Relaxed structures from a DFT study of these cases:
- solid Zr(mmp)2(OtBu)2; molecular crystal, 4 formula units per primitive cell, an ordered model of a disordered crystal
- gaseous Zr(mmp)2(OtBu)2; 4 formula units per primitive cell, an ordered model of a disordered crystal

They can include metastable forms, forms that only their symmetry keeps from distorting, and reference structures, such as a clean host or a free molecule. Many lattices were held, and may come from another functional.

The crystal (ZrC18H40O6), relaxed in rev-vdW-DF2 with the lattice free:
{"group": "P2_12_12_1", "cell": {"a": 9.896, "b": 10.727, "c": 21.473}, "sites": [["C", "4a", 0.0127, 0.231, 0.0072], ["C", "4a", 0.0362, 0.2514, 0.7394], ["C", "4a", 0.0557, 0.978, 0.6006], ["C", "4a", 0.091, 0.3382, 0.2546], ["C", "4a", 0.0928, 0.557, 0.2137], ["C", "4a", 0.114, 0.8843, 0.7047], ["C", "4a", 0.1144, 0.6133, 0.0396], ["C", "4a", 0.1468, 0.0801, 0.9531], ["C", "4a", 0.158, 0.2972, 0.5646], ["C", "4a", 0.1643, 0.9098, 0.6384], ["C", "4a", 0.1761, 0.4563, 0.2464], ["C", "4a", 0.1874, 0.0428, 0.8867], ["C", "4a", 0.1901, 0.4276, 0.4682], ["C", "4a", 0.206, 0.0124, 0.1419], ["C", "4a", 0.2145, 0.8612, 0.3591], ["C", "4a", 0.2257, 0.5026, 0.3098], ["C", "4a", 0.2327, 0.4085, 0.5361], ["C", "4a", 0.2483, 0.0868, 0.3884], ["H", "4a", 0.0016, 0.8574, 0.2185], ["H", "4a", 0.0038, 0.5828, 0.2417], ["H", "4a", 0.029, 0.6574, 0.4624], ["H", "4a", 0.0306, 0.0691, 0.6214], ["H", "4a", 0.0371, 0.4216, 0.9019], ["H", "4a", 0.0457, 0.7157, 0.7907], ["H", "4a", 0.0481, 0.3135, 0.5641], ["H", "4a", 0.0581, 0.5225, 0.1682], ["H", "4a", 0.0605, 0.5288, 0.0245], ["H", "4a", 0.062, 0.3001, 0.2088], ["H", "4a", 0.065, 0.9656, 0.7268], ["H", "4a", 0.0653, 0.801, 0.5022], ["H", "4a", 0.0797, 0.4395, 0.4647], ["H", "4a", 0.0823, 0.3344, 0.7178], ["H", "4a", 0.0837, 0.6912, 0.0093], ["H", "4a", 0.0839, 0.6355, 0.0876], ["H", "4a", 0.0928, 0.9944, 0.553], ["H", "4a", 0.0983, 0.0004, 0.9773], ["H", "4a", 0.1021, 0.2731, 0.0296], ["H", "4a", 0.1116, 0.178, 0.7473], ["H", "4a", 0.1172, 0.861, 0.3843], ["H", "4a", 0.1259, 0.0661, 0.1654], ["H", "4a", 0.1399, 0.5274, 0.3401], ["H", "4a", 0.1493, 0.2668, 0.2798], ["H", "4a", 0.1543, 0.6414, 0.2062], ["H", "4a", 0.1622, 0.0906, 0.4211], ["H", "4a", 0.1711, 0.989, 0.0946], ["H", "4a", 0.1759, 0.8436, 0.9027], ["H", "4a", 0.1796, 0.211, 0.5385], ["H", "4a", 0.1899, 0.2837, 0.6133], ["H", "4a", 0.1939, 0.8843, 0.31], ["H", "4a", 0.1987, 0.8533, 0.7346], ["H", "4a", 0.2094, 0.4149, 0.8043], ["H", "4a", 0.211, 0.1119, 0.3418], ["H", "4a", 0.2152, 0.5707, 0.8332], ["H", "4a", 0.2189, 0.3472, 0.4392], ["H", "4a", 0.2223, 0.9245, 0.1675], ["H", "4a", 0.2334, 0.1127, 0.9813], ["H", "4a", 0.2391, 0.5116, 0.4493], ["H", "4a", 0.2415, 0.2329, 0.8613], ["O", "4a", 0.0172, 0.7836, 0.7003], ["O", "4a", 0.0495, 0.1795, 0.9475], ["O", "4a", 0.0674, 0.0385, 0.8504], ["O", "4a", 0.1933, 0.7927, 0.6104], ["O", "4a", 0.1999, 0.518, 0.5702], ["O", "4a", 0.2093, 0.5726, 0.7091], ["Zr", "4a", 0.1126, 0.6239, 0.6332]]}

A free molecule (18 C, 40 H, 6 O and 1 Zr atoms), relaxed in rev-vdW-DF2:
65
pbc="F F F"
H 3.113 -2.81 1.302
H 1.355 -3.224 1.367
H 1.951 -1.737 2.182
H 1.326 1.879 -2.3
H 2.551 3.051 -1.667
H 0.792 3.326 -1.375
H -1.927 3.456 1.219
H -2.921 4.297 -0.007
H -1.179 4.043 -0.294
H -3.368 3.068 -2.294
H -2.707 1.418 -2.507
H -1.606 2.819 -2.471
H -3.869 0.661 -0.386
H -4.525 2.296 -0.09
H -3.531 1.489 1.16
H -2.552 -1.853 2.837
H -3.933 -2.636 2.011
H -3.475 -0.957 1.602
H -3.201 -1.55 -0.859
H -3.674 -3.244 -0.531
H -2.116 -2.882 -1.334
H -0.864 -4.191 0.425
H -2.372 -4.567 1.302
H -1.027 -3.755 2.152
H 2.727 0.114 -3.303
H 3.699 -1.311 -2.846
H 3.252 -0.097 -1.608
H 1.861 -2.907 -3.771
H 0.979 -1.438 -4.281
H 0.167 -2.641 -3.245
H 0.595 2.676 3.38
H 2.33 3.092 3.559
H 1.7 1.557 4.221
H 3.348 0.158 2.9
H 4.079 1.659 2.271
H 3.504 0.398 1.136
H 0.969 -3.087 -0.997
H 2.762 -2.95 -1.167
H 0.892 3.174 1.024
H 2.688 3.191 0.827
O -1.299 1.365 -0.27
O -1.042 -1.541 0.691
O 0.593 -0.483 -1.798
O 0.913 0.55 1.857
O 1.862 -1.603 0.15
O 1.658 1.761 -0.294
C 2.088 -2.402 1.322
C 1.58 2.562 -1.481
C -2.087 3.593 0.138
C -2.529 2.4 -2.042
C -3.658 1.636 0.076
C -3.084 -1.947 1.878
C -2.825 -2.542 -0.563
C -1.563 -3.827 1.194
C 2.905 -0.626 -2.508
C 1.128 -2.146 -3.452
C 1.618 2.269 3.386
C 3.297 0.903 2.092
C 1.819 -2.381 -1.063
C 1.794 2.543 0.909
C -2.383 2.241 -0.524
C -2.122 -2.455 0.798
C 1.603 -1.386 -2.212
C 1.901 1.543 2.069
Zr 0.041 -0.012 0.106

A free molecule (18 C, 40 H, 6 O and 1 Zr atoms), relaxed in rev-vdW-DF2:
65
pbc="F F F"
H 3.042 -2.813 1.413
H 1.28 -3.209 1.41
H 1.854 -1.707 2.212
H 0.904 3.286 -1.52
H 1.497 1.824 -2.382
H 2.68 3.013 -1.703
H -1.228 4.075 -0.53
H -2.903 4.243 -1.123
H -1.683 3.401 -2.123
H -4.415 2.165 -1.246
H -3.761 0.581 -0.741
H -3.176 1.344 -2.244
H -3.025 1.497 1.514
H -3.691 3.105 1.098
H -1.978 2.937 1.587
H -2.832 -1.555 2.549
H -4.104 -2.464 1.678
H -3.617 -0.84 1.116
H -3.051 -1.71 -1.206
H -3.557 -3.359 -0.731
H -1.919 -3.073 -1.39
H -0.881 -4.149 0.637
H -2.471 -4.431 1.396
H -1.218 -3.502 2.27
H 2.925 0.006 -3.256
H 3.85 -1.423 -2.722
H 3.357 -0.178 -1.532
H 2.039 -3.012 -3.71
H 1.21 -1.542 -4.297
H 0.324 -2.71 -3.283
H 0.464 2.738 3.244
H 2.188 3.16 3.495
H 1.528 1.638 4.158
H 3.233 0.21 2.944
H 3.997 1.698 2.324
H 3.474 0.417 1.186
H 0.995 -3.118 -0.982
H 2.797 -3.017 -1.063
H 0.869 3.183 0.888
H 2.672 3.209 0.786
O -1.238 1.401 -0.451
O -1.086 -1.483 0.568
O 0.706 -0.528 -1.859
O 0.852 0.583 1.78
O 1.857 -1.623 0.176
O 1.712 1.749 -0.357
C 2.022 -2.395 1.376
C 1.7 2.525 -1.565
C -2.03 3.571 -1.093
C -3.507 1.542 -1.213
C -2.8 2.46 1.031
C -3.25 -1.779 1.556
C -2.712 -2.653 -0.751
C -1.655 -3.701 1.279
C 3.049 -0.72 -2.439
C 1.303 -2.235 -3.448
C 1.485 2.332 3.306
C 3.223 0.94 2.121
C 1.861 -2.428 -1.019
C 1.78 2.556 0.834
C -2.386 2.235 -0.429
C -2.168 -2.395 0.66
C 1.722 -1.456 -2.199
C 1.83 1.58 2.019
Zr 0.062 0.002 -0.003
